Relaxed point defects in Na6SeS5 (P-62m)

Each is one defect in a periodic cell, named by the atoms that it adds and removes. Nearby atoms may have rearranged, and its site needn't be the most stable one. Unless it was free, the lattice is the bulk crystal's, which may come from another functional.

Se in place of one Na atom (Na35S30Se7, charge +3), relaxed in r2SCAN+rVV10:
72
Lattice="0 0 10.2308 11.5998 6.6971 0 0 13.3943 0" pbc="T T T"
Na 2.507 13.403 0.016
S 7.74 8.913 1.047
S 7.743 17.863 1.044
S 11.586 11.169 1.064
S 11.596 15.627 1.066
Se 3.852 6.694 1.207
Se 11.584 6.695 1.196
S 3.976 15.476 1.228
S 3.98 11.327 1.252
Se 7.576 13.389 1.288
Se 5.112 13.394 2.539
Na 1.212 2.345 2.604
Na 5.216 4.51 2.593
Na 1.218 6.699 2.606
Na 8.949 6.688 2.553
Na 5.212 8.882 2.603
Na 1.22 11.052 2.608
Na 9.132 11.056 2.562
Na 9.13 15.722 2.56
S 6.349 11.313 3.92
S 2.697 13.393 3.949
S 6.339 15.47 3.905
S 6.445 6.693 4.044
S 10.307 8.922 4.044
S 10.307 17.857 4.039
S 2.572 4.489 4.052
S 2.578 8.908 4.058
S 10.296 13.392 4.064
Na 3.785 2.315 5.095
Na 7.763 4.507 5.15
Na 3.861 6.693 5.126
Na 11.527 6.692 5.127
Na 0.002 8.915 5.132
Na 7.771 8.862 5.15
Na 3.795 11.083 5.107
Na 11.595 11.169 5.137
Na 7.811 13.394 5.135
S 6.404 11.198 6.027
S 6.387 15.572 6.014
S 2.595 13.393 6.06
S 2.571 4.485 6.215
S 6.43 6.688 6.195
S 2.578 8.906 6.22
S 10.315 8.92 6.196
S 10.299 13.392 6.223
S 10.313 17.854 6.19
Na 1.248 2.336 7.637
Na 5.194 4.478 7.626
Na 1.233 6.697 7.624
Na 5.205 8.907 7.617
Na 1.245 11.067 7.622
Na 5.094 13.396 7.625
Na 8.95 6.683 7.653
Na 9.126 11.072 7.668
Na 9.13 15.711 7.669
Se 3.864 6.698 9.008
Se 11.591 6.7 8.978
S 0.005 4.461 9.142
S 7.748 4.479 9.112
S 0.017 8.943 9.143
S 7.75 8.908 9.114
Se 7.73 13.395 9.109
S 3.918 11.241 9.377
S 3.91 15.571 9.354
Na 2.521 4.473 10.206
Na 6.491 6.694 10.207
Na 2.539 8.925 10.206
Na 10.29 8.961 10.206
Na 6.499 11.034 10.203
Na 10.444 13.404 10.179
Na 6.497 15.748 10.196
Na 10.292 17.828 10.205

Se in place of one Na atom (Na35S30Se7, charge -1), loosely relaxed in r2SCAN+rVV10:
72
Lattice="0 0 10.2308 11.5998 6.6971 0 0 13.3943 0" pbc="T T T"
Na 2.578 4.408 0
Na 6.514 6.692 -0.001
Na 10.234 8.978 0.003
Na 6.447 11.13 -0.001
Na 2.54 13.396 0
Na 10.238 17.804 -0.001
S 0.016 4.451 1.08
S 0.014 8.931 1.079
S 7.699 8.939 1.082
S 3.905 11.166 1.074
S 3.908 15.633 1.073
S 7.704 17.841 1.081
Se 3.867 6.699 1.211
Se 11.456 6.695 1.206
Se 7.82 13.39 1.208
Na 5.242 13.403 2.489
Na 1.252 2.236 2.579
Na 5.169 4.387 2.583
Na 1.233 6.69 2.599
Na 5.168 9.01 2.585
Na 1.219 11.142 2.584
Na 9.056 11.076 2.608
Na 9.056 15.705 2.605
Na 8.993 6.693 2.703
S 2.709 13.353 3.434
S 2.576 4.425 4.036
S 6.395 6.697 4.038
S 10.249 8.947 4.045
S 2.57 8.96 4.037
S 6.418 11.183 4.036
S 10.307 13.392 4.038
S 6.414 15.608 4.037
S 10.246 17.829 4.042
Na 7.699 4.452 5.114
Na 3.819 6.694 5.115
Na 7.698 8.938 5.114
Na 11.583 11.125 5.116
Na 3.773 11.335 5.117
Na 7.729 13.394 5.114
Se 1.278 13.516 5.115
Na 3.764 15.436 5.115
Na 11.581 15.658 5.115
S 2.571 4.426 6.191
S 6.39 6.695 6.194
S 10.249 8.941 6.184
S 2.567 8.961 6.193
S 6.419 11.178 6.189
S 10.303 13.39 6.194
S 6.415 15.606 6.189
S 10.242 17.829 6.187
S 2.711 13.369 6.797
Na 8.988 6.693 7.53
Na 5.166 4.383 7.641
Na 1.234 6.693 7.629
Na 5.168 9.01 7.645
Na 9.06 11.074 7.623
Na 1.22 11.151 7.64
Na 9.06 15.707 7.624
Na 1.251 2.245 7.655
Na 5.247 13.397 7.738
Se 3.872 6.698 9.016
Se 11.454 6.701 9.021
Se 7.827 13.392 9.017
S 7.705 4.447 9.147
S 0.019 8.935 9.15
S 7.702 8.942 9.149
S 0.019 4.455 9.151
S 3.908 11.167 9.153
S 3.907 15.629 9.153
Na 2.576 8.991 10.23
Na 10.421 13.39 10.23
Na 6.449 15.652 10.227

Se in place of one Na atom (Na35S30Se7, charge -3), loosely relaxed in r2SCAN+rVV10:
72
Lattice="0 0 10.2308 11.5998 6.6971 0 0 13.3943 0" pbc="T T T"
Na 10.484 8.604 0.011
Na 2.519 8.954 0.013
Na 2.327 13.292 0.018
Na 10.426 13.364 0.013
Na 6.496 15.661 0.004
Na 6.524 6.702 0.052
Na 6.452 11.106 0.054
S 0.045 4.262 0.989
S 3.958 15.504 1.007
S 0.036 8.855 1.134
S 3.892 11.175 1.087
S 7.642 4.482 1.161
S 7.725 8.974 1.16
Se 7.868 13.457 1.224
Se 3.806 6.664 1.294
Se 11.399 19.887 1.78
Na 1.508 1.912 2.233
Na 5.262 13.411 2.535
Na 5.148 4.359 2.581
Na 5.146 9.004 2.58
Na 9.244 11.268 2.621
Na 9.192 15.986 2.605
Na 8.861 6.72 2.708
Na 1.337 11.132 2.706
Na 1.028 6.391 2.757
S 2.94 13.363 3.882
S 10.138 13.648 3.984
S 6.47 15.694 4.049
Se 0.421 3.585 4.098
S 6.392 6.691 4.129
S 2.522 8.914 4.091
S 6.388 11.187 4.088
S 2.821 4.634 4.227
S 9.884 9.145 4.169
S 10.381 18.083 4.328
Na 0.059 0.366 4.711
Na 3.804 2.239 5.117
Na 3.809 11.187 5.144
Na 7.675 13.424 5.126
Na 3.919 6.875 5.239
Na 7.427 8.978 5.239
Na 11.527 15.655 5.155
Na 7.725 17.842 5.182
S 2.393 13.448 6.022
S 10.249 13.362 6.103
S 9.896 8.811 6.234
S 6.318 11.253 6.248
S 6.348 15.574 6.198
S 2.901 4.623 6.339
S 6.445 6.681 6.288
S 2.531 8.997 6.251
S 10.088 17.539 6.432
Na 0.992 2.591 7.163
Na 1.158 6.63 7.536
Na 1.147 11.23 7.456
Na 9.178 6.546 7.594
Na 9.122 11.094 7.589
Na 4.838 13.399 7.646
Na 5.351 4.398 7.721
Na 9.005 15.461 7.694
Na 5.224 8.982 7.793
Se 0.279 0.225 8.471
S 11.541 11.246 9.037
Se 7.651 13.308 9.024
Se 3.879 6.647 9.088
S 3.991 15.667 9.1
S 7.805 8.889 9.235
S 3.895 11.089 9.165
S 11.568 15.662 9.209
S 7.878 17.846 9.254
Na 10.578 18.153 10.044
Na 2.513 4.322 10.111

Se in place of one S atom (Na36S29Se7, charge -2), relaxed in r2SCAN+rVV10:
72
Lattice="0 0 10.2308 11.5998 6.6971 0 0 13.3943 0" pbc="T T T"
Na 6.566 6.695 0.032
Na 10.46 8.792 0.02
Na 6.443 11.072 0.034
Na 6.442 15.712 0.039
Na 10.46 17.991 0.021
S 11.538 11.208 1.042
S 11.541 15.575 1.04
S 7.882 8.886 1.073
S 7.879 17.893 1.074
S 3.945 2.434 1.164
Se 3.889 6.697 1.219
S 3.945 10.963 1.154
Se 7.601 13.389 1.213
Se 0.644 13.395 1.454
Na 4.701 13.395 2.431
Na 1.285 10.885 2.549
Na 1.289 2.51 2.553
Na 5.261 4.449 2.603
Na 1.224 6.699 2.586
Na 9.441 6.694 2.642
Na 5.264 8.95 2.597
Na 8.965 11.171 2.551
Na 8.965 15.612 2.554
Se 1.949 13.395 3.619
S 10.212 9.134 3.922
S 10.215 17.651 3.919
S 6.512 6.701 4.032
S 6.314 11.217 4.034
S 10.288 13.395 4.037
S 6.316 15.585 4.044
S 2.623 4.515 4.062
S 2.629 8.886 4.06
Na -0.001 4.484 5.119
Na 3.877 6.698 5.133
Na 0.003 8.914 5.118
Na 7.708 8.967 5.054
Na 3.695 11.372 5.112
Na 7.68 13.397 5.095
Na 3.695 15.419 5.113
Na 7.714 17.831 5.059
Na 0.177 13.407 5.739
S 10.271 8.96 6.067
S 10.279 17.844 6.062
S 2.56 4.474 6.213
S 6.376 6.698 6.183
S 2.56 8.917 6.211
S 6.459 11.146 6.18
S 10.275 13.399 6.193
S 6.466 15.643 6.19
S 2.825 13.395 6.648
Na 1.231 6.694 7.634
Na 8.829 6.701 7.579
Na 9.079 11.042 7.634
Na 1.328 11.202 7.642
Na 9.083 15.767 7.633
Na 1.345 2.19 7.664
Na 5.166 4.337 7.655
Na 5.168 9.045 7.652
Na 5.211 13.391 7.702
Se 11.311 6.695 8.691
Se 3.91 6.69 9.009
Se 7.791 13.398 9.013
S 0.019 4.474 9.12
S 0.018 8.916 9.118
S 3.91 2.277 9.25
S 7.735 8.953 9.153
S 3.912 11.104 9.239
S 7.731 17.837 9.154
Na 2.473 13.385 9.592
Na 2.543 4.451 10.219
Na 2.545 8.935 10.21
Na 10.33 13.392 10.191

Se in place of one S atom (Na36S29Se7, charge -4, atomic moments summing to 1.3 μB), relaxed in r2SCAN+rVV10:
72
Lattice="0 0 10.2308 11.5998 6.6971 0 0 13.3943 0" pbc="T T T"
Na 6.543 11.339 -0.001
S 7.719 8.931 1.069
S 3.864 11.167 1.076
S 3.876 15.62 1.069
S 11.596 15.641 1.067
S 7.732 17.855 1.069
Se 0 4.47 1.165
Se 3.89 6.707 1.554
Se 7.726 13.408 1.608
Se 11.592 20.081 1.587
Na 1.347 2.208 2.615
Na 5.171 4.409 2.566
Na 8.957 6.697 2.566
Na 1.274 6.765 2.608
Na 5.176 8.985 2.561
Na 1.305 11.113 2.571
Na 8.965 11.114 2.618
Na 5.101 13.39 2.569
Na 9.045 15.669 2.574
S 2.529 4.392 4.031
S 6.478 6.69 4.035
S 2.543 8.993 4.04
S 10.262 8.986 4.034
S 6.387 11.085 4.039
S 2.641 13.378 4.041
S 10.383 13.386 4.034
S 6.398 15.684 4.03
S 10.265 17.789 4.03
Na -0.001 4.46 5.116
Na 7.729 4.462 5.103
Na 3.87 6.696 5.119
Na 11.595 6.694 5.119
Na -0.001 8.93 5.123
Na 7.724 8.92 5.12
Na 3.866 11.158 5.134
Na 7.732 13.399 5.117
Na 3.869 15.625 5.123
S 2.57 4.428 6.189
S 6.524 6.693 6.195
S 2.557 8.972 6.199
S 10.277 8.983 6.194
S 6.421 11.111 6.198
S 2.65 13.398 6.2
S 10.385 13.402 6.193
S 6.413 15.692 6.191
S 10.287 17.809 6.19
Na 8.976 6.697 7.644
Na 9.041 15.681 7.647
Na 1.31 2.294 7.66
Na 5.195 4.423 7.654
Na 1.228 6.689 7.663
Na 5.196 8.98 7.667
Na 1.323 11.116 7.659
Na 9.059 11.124 7.652
Na 5.104 13.407 7.655
Se 0.001 13.391 8.628
Se 7.727 13.398 8.611
Se 3.862 6.701 8.659
S 11.594 11.166 9.096
S 11.598 15.631 9.149
S 3.868 2.233 9.151
S 7.733 4.47 9.152
S 7.731 8.937 9.151
S 3.873 11.168 9.159
Na 2.685 4.604 10.214
Na 6.293 6.698 10.221
Na 2.656 8.797 10.224
Na 10.384 8.753 10.212
Na 2.392 13.396 10.226
Na 10.101 13.42 10.214
Na 6.541 15.462 10.226
Na 10.397 18.016 10.223

Se in place of one S atom (Na36S29Se7, charge -1, atomic moments summing to 0.6 μB), relaxed in r2SCAN+rVV10:
72
Lattice="0 0 10.2308 11.5998 6.6971 0 0 13.3943 0" pbc="T T T"
Na 6.525 6.696 0.025
Na 10.39 8.873 0.032
Na 10.39 17.916 0.034
S 3.897 2.293 1.036
S 3.902 11.095 1.039
S 7.811 8.902 1.096
S 11.568 11.203 1.054
S 11.568 15.585 1.056
S 7.807 17.881 1.097
Se 3.869 6.695 1.211
Se 7.683 13.392 1.209
Se 0.359 13.394 1.449
Na 1.287 2.463 2.549
Na 1.292 10.934 2.548
Na 4.956 13.395 2.503
Na 5.211 4.412 2.574
Na 1.216 6.698 2.579
Na 9.174 6.696 2.625
Na 5.215 8.982 2.578
Na 9.034 11.124 2.583
Na 9.035 15.667 2.584
Se 2.196 13.396 3.692
S 2.603 4.515 4.034
S 6.495 6.698 4.038
S 2.604 8.883 4.036
S 6.384 11.196 4.016
S 10.295 13.396 4.037
S 6.387 15.599 4.017
S 10.26 9.004 4.055
S 10.265 17.79 4.057
Na 0.001 4.47 5.145
Na 3.898 6.698 5.113
Na 0.002 8.928 5.145
Na 7.715 8.957 5.115
Na 3.776 11.248 5.088
Na 7.701 13.395 5.089
Na 3.776 15.542 5.088
Na 7.716 17.833 5.114
Na 11.568 6.698 5.302
S 2.579 4.47 6.187
S 6.438 6.698 6.195
S 2.578 8.925 6.189
S 10.276 8.96 6.209
S 6.422 11.171 6.17
S 10.279 13.396 6.192
S 6.42 15.617 6.171
S 10.274 17.83 6.212
S 2.652 13.393 6.317
Na 1.341 2.165 7.625
Na 5.197 4.394 7.628
Na 1.226 6.697 7.632
Na 5.195 9.001 7.628
Na 1.339 11.229 7.626
Na 5.071 13.392 7.63
Na 8.963 6.698 7.665
Na 9.041 11.084 7.654
Na 9.041 15.705 7.655
Se 11.527 6.698 8.919
Se 3.893 6.696 9.002
Se 7.724 13.393 8.995
S 3.908 2.268 9.112
S 3.906 11.124 9.115
S 11.595 11.158 9.13
S 11.595 15.631 9.132
S 7.764 8.929 9.171
S 7.766 17.86 9.172
Na 2.634 13.392 10.098
Na 2.542 4.426 10.178
Na 2.543 8.964 10.179
Na 6.442 11.09 10.225
Na 10.329 13.394 10.189
Na 6.44 15.693 10.226

S in place of one Na atom (Na35S31Se6, charge +1), loosely relaxed in r2SCAN+rVV10:
72
Lattice="0 0 10.2308 11.5998 6.6971 0 0 13.3943 0" pbc="T T T"
Na 2.575 4.41 -0.001
S 7.733 17.844 1.039
S 0.038 4.418 1.066
S 7.741 8.92 1.102
S 3.878 11.151 1.079
S 3.922 15.611 1.089
S 11.591 15.635 1.057
Se 3.854 6.692 1.25
Se 7.749 13.418 1.207
Se 11.579 20.032 1.241
Na 1.445 2.12 2.401
Na 5.307 4.413 2.457
Na 8.88 6.592 2.454
Na 1.117 6.795 2.515
Na 9.042 11.207 2.526
Na 5.18 9.008 2.574
Na 1.348 11.064 2.574
Na 5.116 13.366 2.565
Na 9.025 15.756 2.562
S 2.586 8.883 4.046
S 6.371 15.685 4.04
S 10.314 17.972 4.034
S 6.44 6.71 4.058
S 6.49 11.145 4.05
S 2.596 13.368 4.067
S 10.178 13.628 4.063
S 0.092 4.375 4.185
S 2.179 4.288 4.308
S 10.693 9.238 4.295
Na 7.742 4.472 5.119
Na 0.011 9.014 5.14
Na 3.885 11.135 5.142
Na 7.668 13.432 5.128
Na 3.89 6.741 5.173
Na 7.694 8.932 5.2
Na 0.071 13.335 5.192
Na 3.894 15.532 5.21
S 6.444 6.691 6.215
S 2.572 8.913 6.206
S 6.469 11.171 6.211
S 2.577 13.385 6.229
S 10.231 13.537 6.186
S 6.442 15.647 6.195
S 10.301 17.898 6.192
S 2.738 4.454 6.294
S 10.278 8.793 6.276
Na 1.153 6.658 7.601
Na 9.165 11.177 7.589
Na 9.06 15.69 7.62
Na 1.308 2.318 7.705
Na 5.292 4.397 7.694
Na 8.937 6.606 7.703
Na 5.186 8.994 7.679
Na 1.331 11.088 7.675
Na 5.109 13.373 7.672
Se 0.004 0.003 9.033
Se 3.86 6.666 9.03
Se 7.76 13.384 8.995
S 0.019 4.459 9.14
S 0.015 8.919 9.128
S 7.749 17.843 9.125
S 7.761 8.917 9.168
S 3.884 11.15 9.152
S 3.874 15.627 9.162
Na 6.478 6.701 10.205
Na 2.558 8.959 10.209
Na 10.294 8.97 10.225
Na 6.446 11.126 10.222
Na 2.647 13.368 10.208
Na 10.374 13.394 10.205
Na 6.446 15.63 10.174
Na 10.299 17.787 10.193

S in place of one Na atom (Na35S31Se6, charge -1), loosely relaxed in r2SCAN+rVV10:
72
Lattice="0 0 10.2308 11.5998 6.6971 0 0 13.3943 0" pbc="T T T"
Na 10.28 8.988 0.028
Na 10.412 13.387 0
Na 6.473 15.613 0.015
Na 2.555 4.406 0.083
Na 2.627 13.416 0.064
S 7.724 8.877 0.963
S 7.711 17.804 1.042
S 0.009 8.957 1.076
S 3.872 11.162 1.059
S 3.88 15.623 1.135
S 0.016 4.545 1.175
Se 3.871 6.699 1.194
Se 11.562 6.743 1.203
Se 7.75 13.346 1.207
Na 8.84 6.535 2.477
Na 5.168 9.011 2.477
Na 5.171 4.41 2.605
Na 1.305 11.154 2.561
Na 5.085 13.441 2.582
Na 9.085 15.638 2.609
Na 9.194 11.181 2.715
Na 1.215 6.62 2.752
Na 1.1 2.556 2.952
S 9.953 8.641 3.757
S 6.389 6.682 3.976
S 2.592 9.007 4.009
S 6.415 11.277 3.979
S 2.557 13.477 4.048
S 6.439 15.66 4.042
S 10.321 17.877 4.027
S 2.752 4.572 4.074
S 10.287 13.483 4.083
Na 7.479 8.991 4.932
Na 0.015 0.041 5.078
Na 3.835 2.289 5.144
Na 7.745 4.487 5.097
Na 3.913 6.82 5.105
Na 0.02 8.989 5.114
Na 3.865 11.212 5.087
Na 7.72 13.472 5.114
S 10.017 8.835 5.845
S 0.023 3.394 6.061
S 6.511 6.747 6.131
S 6.445 11.222 6.141
S 2.825 4.629 6.202
S 2.59 8.973 6.169
S 2.594 13.378 6.202
S 10.207 13.632 6.214
S 6.424 15.672 6.198
S 10.331 17.94 6.182
Na 1.094 6.465 7.484
Na 9.309 11.202 7.457
Na 5.232 4.459 7.627
Na 8.986 6.693 7.646
Na 5.174 8.992 7.626
Na 1.339 11.096 7.64
Na 5.126 13.394 7.647
Na 9.051 15.749 7.627
Na 1.58 2.243 7.837
Se 3.804 6.674 8.981
S 7.722 8.908 9.031
Se 0.039 13.368 8.987
Se 7.808 13.376 8.993
S 3.877 11.17 9.134
S 11.597 15.621 9.141
S 7.75 17.863 9.121
S 0.038 4.36 9.243
S 3.981 15.619 9.212
Na 6.456 6.674 10.15
Na 2.538 8.946 10.204
Na 6.461 11.107 10.173
Na 10.299 17.812 10.226

S in place of one Na atom (Na35S31Se6, charge -3), loosely relaxed in r2SCAN+rVV10:
72
Lattice="0 0 10.2308 11.5998 6.6971 0 0 13.3943 0" pbc="T T T"
Na 2.766 4.786 0.009
Na 2.738 8.692 0.024
Na 10.251 9.055 0.01
Na 6.454 11.079 0.028
Na 2.63 13.421 0.047
Na 6.425 15.679 0.051
S 0.166 4.564 0.942
S 0 9.069 1.026
S 7.74 8.959 1.126
S 3.818 11.151 1.082
S 7.72 17.828 1.14
Se 11.476 6.792 1.22
S 3.864 15.576 1.183
Se 7.817 13.346 1.279
Se 4.01 6.627 1.813
Na 1.318 7.047 2.394
Na 1.207 11.253 2.524
Na 1.116 2.371 2.607
Na 8.683 6.679 2.612
Na 5.102 13.321 2.57
Na 9.045 15.72 2.585
Na 5.211 4.353 2.68
Na 5.118 8.979 2.7
Na 9.531 11.14 2.819
S 2.401 9.284 3.905
S 10.21 8.676 3.989
S 0.779 5.096 4.083
S 6.49 11.129 4.082
S 2.587 13.337 4.094
S 10.037 13.593 4.099
S 6.414 15.615 4.13
S 10.238 17.88 4.051
S 2.562 4.016 4.226
S 6.279 6.66 4.296
Na 3.595 6.574 4.771
Na 0.001 8.9 5.11
Na 7.76 8.878 5.134
Na 0.007 13.348 5.133
Na 3.881 11.107 5.155
Na 7.597 13.377 5.183
Na 7.753 17.852 5.184
Na 3.969 15.313 5.275
S 2.618 8.755 6.029
S 10.375 8.914 6.11
S 6.414 11.118 6.242
S 10.097 13.543 6.224
S 10.396 17.817 6.2
S 2.933 4.148 6.278
S 2.548 13.234 6.256
S 6.474 15.621 6.289
S 6.831 6.675 6.394
Na 1.158 6.267 7.132
Na 5.19 8.798 7.502
Na 9.125 11.103 7.504
Na 1.288 2.354 7.608
Na 5.262 4.652 7.623
Na 9.165 6.765 7.688
Na 1.445 10.888 7.651
Na 9.032 15.752 7.681
Na 5.079 13.41 7.788
Se 3.58 6.795 8.456
S 11.518 11.095 9.018
Se 0.112 13.375 9.027
Se 7.75 13.411 9.067
S 11.528 15.709 9.112
S 7.684 4.575 9.225
S 7.707 8.852 9.199
S 3.917 11.196 9.163
S 3.87 2.316 9.259
Na 6.03 6.767 10.133
Na 10.453 13.415 10.115
Na 10.24 17.889 10.218

S in place of one Se atom (Na36S31Se5, charge -2), relaxed in r2SCAN+rVV10:
72
Lattice="0 0 10.2308 11.5998 6.6971 0 0 13.3943 0" pbc="T T T"
Na 2.529 4.38 0.003
Na 6.537 6.697 0.02
Na 2.533 9.009 0.015
Na 6.412 11.106 0.013
Na 10.377 13.393 0.007
Na 6.411 15.682 0.01
Na 10.525 8.562 0.069
Na 2.152 13.392 0.051
Na 10.525 18.218 0.099
S 7.773 8.929 1.091
S 11.581 11.138 1.089
S 3.847 11.186 1.093
S 3.851 15.605 1.093
S 11.577 15.652 1.091
S 7.775 17.854 1.089
Se 3.866 6.695 1.224
Se 7.718 13.384 1.218
S 0.028 0.015 1.786
Na 9.06 11.095 2.549
Na 5.044 13.394 2.549
Na 9.044 15.665 2.537
Na 5.21 4.385 2.562
Na 1.194 6.699 2.562
Na 5.207 9.012 2.562
Na 1.254 2.187 2.661
Na 9.116 6.69 2.657
Na 1.243 11.222 2.664
S 2.582 4.471 4.041
S 6.439 6.698 4.043
S 2.585 8.922 4.044
S 10.23 9.063 4.03
S 6.445 11.181 4.049
S 10.211 17.681 4
S 2.688 13.392 4.056
S 10.301 13.387 4.055
S 6.439 15.61 4.052
Na 0.004 0.008 5.068
Na 3.864 6.693 5.116
Na 7.723 8.948 5.119
Na 3.89 11.161 5.12
Na 11.588 11.178 5.124
Na 7.735 13.398 5.145
Na 3.888 15.626 5.122
Na 11.591 15.614 5.123
Na 7.73 17.845 5.119
S 2.584 4.476 6.201
S 6.418 6.697 6.202
S 2.589 8.911 6.203
S 10.265 9.015 6.184
S 6.46 11.171 6.207
S 2.731 13.391 6.209
S 10.298 13.406 6.214
S 6.467 15.627 6.211
S 10.296 17.829 6.152
Na 1.294 2.209 7.588
Na 8.995 6.701 7.585
Na 1.3 11.169 7.586
Na 5.19 4.384 7.682
Na 1.202 6.693 7.68
Na 5.198 9.01 7.679
Na 9.082 11.057 7.712
Na 5.068 13.395 7.726
Na 9.107 15.771 7.705
Se 11.567 20.071 8.49
Se 3.867 6.697 9.023
Se 7.752 13.406 9.016
S 7.745 8.938 9.168
S 11.587 11.14 9.166
S 3.865 11.185 9.17
S 3.858 15.597 9.17
S 11.597 15.637 9.167
S 7.739 17.857 9.166

One interstitial Na atom (Na73S60Se12, charge +1), relaxed in r2SCAN+rVV10:
145
Lattice="11.5998 6.6971 0 0 13.3943 0 0 0 20.4615" pbc="T T T"
Na 2.571 4.411 0
Na 2.572 8.984 0
Na 10.305 8.989 0
Na 2.391 13.395 -0.001
Na 5.146 13.394 -0.001
Na 10.374 13.396 -0.001
Na 6.509 15.846 -0.001
Na 10.305 17.801 0
S 0.014 4.47 1.078
S 7.772 4.52 1.082
S 0.015 8.925 1.079
S 7.774 8.876 1.082
S 3.897 11.224 1.083
S 3.896 15.566 1.084
Se 3.867 6.698 1.221
Se 11.524 6.699 1.228
Se 7.7 13.395 1.229
Na 1.279 2.29 2.634
Na 5.206 4.443 2.639
Na 1.227 6.696 2.605
Na 8.94 6.697 2.618
Na 5.206 8.955 2.636
Na 1.279 11.105 2.633
Na 9.078 11.089 2.622
Na 9.078 15.702 2.622
Na 5.12 13.395 2.961
S 2.575 4.471 4.04
S 2.573 8.919 4.039
S 10.304 13.393 4.04
S 6.429 6.697 4.057
S 10.307 8.916 4.053
S 6.452 11.161 4.057
S 2.558 13.393 4.058
S 6.452 15.627 4.058
S 10.307 17.872 4.054
Na 3.852 6.696 5.14
Na 11.595 11.161 5.141
Na 11.594 15.626 5.141
Na 3.846 2.253 5.175
Na 7.733 4.474 5.16
Na 11.585 6.696 5.16
Na 7.733 8.917 5.159
Na 3.845 11.134 5.166
Na 7.757 13.393 5.183
S 2.571 4.478 6.196
S 6.42 6.696 6.21
S 2.57 8.913 6.195
S 10.313 8.924 6.207
S 6.442 11.168 6.208
S 2.562 13.391 6.21
S 10.307 13.393 6.195
S 6.442 15.616 6.21
S 10.312 17.863 6.208
Na 1.313 2.301 7.672
Na 5.18 4.408 7.674
Na 1.21 6.697 7.663
Na 8.944 6.697 7.673
Na 5.181 8.986 7.674
Na 1.312 11.094 7.672
Na 9.058 11.098 7.674
Na 5.075 13.387 7.678
Na 9.058 15.691 7.675
Se 3.854 6.698 9.011
Se 11.595 6.699 9.011
Se 7.728 13.395 9.011
S 3.856 2.236 9.152
S 7.721 4.465 9.153
S 7.723 8.933 9.152
S 3.854 11.158 9.153
S 11.59 11.164 9.153
S 11.59 15.628 9.153
Na 2.537 4.431 10.23
Na 6.484 6.701 10.23
Na 2.538 8.964 10.231
Na 10.275 8.968 10.231
Na 6.407 11.125 10.231
Na 2.62 13.397 10.23
Na 10.356 13.398 10.23
Na 6.409 15.667 10.23
Na 10.273 17.824 10.231
S 3.856 2.237 11.307
S 7.721 4.465 11.308
S 7.723 8.933 11.307
S 3.855 11.159 11.308
S 11.59 11.165 11.308
S 11.59 15.628 11.307
Se 3.855 6.698 11.45
Se 11.595 6.698 11.449
Se 7.729 13.395 11.45
Na 1.312 2.301 12.788
Na 5.18 4.408 12.787
Na 1.21 6.697 12.797
Na 8.944 6.696 12.787
Na 5.181 8.985 12.787
Na 1.312 11.093 12.788
Na 9.059 11.098 12.786
Na 5.076 13.394 12.781
Na 9.059 15.69 12.788
S 6.42 6.694 14.25
S 6.443 11.169 14.249
S 2.561 13.392 14.248
S 2.571 4.478 14.264
S 2.57 8.913 14.264
S 10.312 8.924 14.252
S 10.307 13.393 14.265
S 6.443 15.616 14.25
S 10.312 17.862 14.253
Na 3.846 2.253 15.285
Na 7.733 4.473 15.302
Na 3.852 6.695 15.32
Na 11.585 6.695 15.3
Na 7.732 8.916 15.299
Na 3.846 11.136 15.284
Na 11.594 11.161 15.319
Na 7.758 13.392 15.278
Na 11.594 15.625 15.319
S 2.574 4.471 16.42
S 6.428 6.694 16.403
S 2.574 8.92 16.419
S 10.307 8.915 16.406
S 6.452 11.158 16.401
S 2.557 13.392 16.4
S 10.305 13.393 16.42
S 6.452 15.624 16.402
S 10.307 17.871 16.406
Na 5.119 13.391 17.498
Na 1.278 2.289 17.827
Na 5.204 4.437 17.823
Na 8.94 6.696 17.842
Na 5.207 8.95 17.82
Na 1.278 11.104 17.827
Na 9.078 11.088 17.837
Na 9.079 15.7 17.837
Na 1.227 6.696 17.855
Se 3.867 6.697 19.239
Se 11.524 6.698 19.233
Se 7.699 13.395 19.23
S 0.014 4.47 19.381
S 7.772 4.519 19.378
S 0.016 8.925 19.382
S 7.774 8.875 19.377
S 3.897 11.223 19.376
S 3.896 15.565 19.377
Na 6.484 6.699 20.459
Na 6.51 10.943 20.459
